Relaxed crystal structures

GdCu2Si2 (I4/mmm), relaxed in PBE:
{"group": "I4/mmm", "cell": {"a": 4.014, "c": 9.963}, "sites": [["Gd", "2a", 0, 0, 0], ["Cu", "4d", 0, 0.5, 0.25], ["Si", "4e", 0, 0, 0.3812]]}

GdPtSi (Pnma), relaxed in PBE:
{"group": "Pnma", "cell": {"a": 7.109, "b": 4.326, "c": 7.5}, "sites": [["Gd", "4c", -0.0031, 0.25, 0.7002], ["Pt", "4c", 0.1986, 0.25, 0.0855], ["Si", "4c", 0.3144, 0.25, 0.4134]]}

GdIrSi (Pnma), relaxed in PBE:
{"group": "Pnma", "cell": {"a": 7.013, "b": 4.3, "c": 7.31}, "sites": [["Gd", "4c", -0.0058, 0.25, 0.6821], ["Ir", "4c", 0.1525, 0.25, 0.0707], ["Si", "4c", 0.3023, 0.25, 0.3912]]}

GdOs2Si2 (I4/mmm), relaxed in PBE:
{"group": "I4/mmm", "cell": {"a": 4.175, "c": 9.784}, "sites": [["Gd", "2a", 0, 0, 0], ["Os", "4d", 0, 0.5, 0.25], ["Si", "4e", 0, 0, 0.3715]]}

GdNiSi (Pnma), relaxed in PBE:
{"group": "Pnma", "cell": {"a": 6.988, "b": 4.205, "c": 7.136}, "sites": [["Gd", "4c", -0.0115, 0.25, 0.6987], ["Ni", "4c", 0.1847, 0.25, 0.0831], ["Si", "4c", 0.3119, 0.25, 0.4113]]}
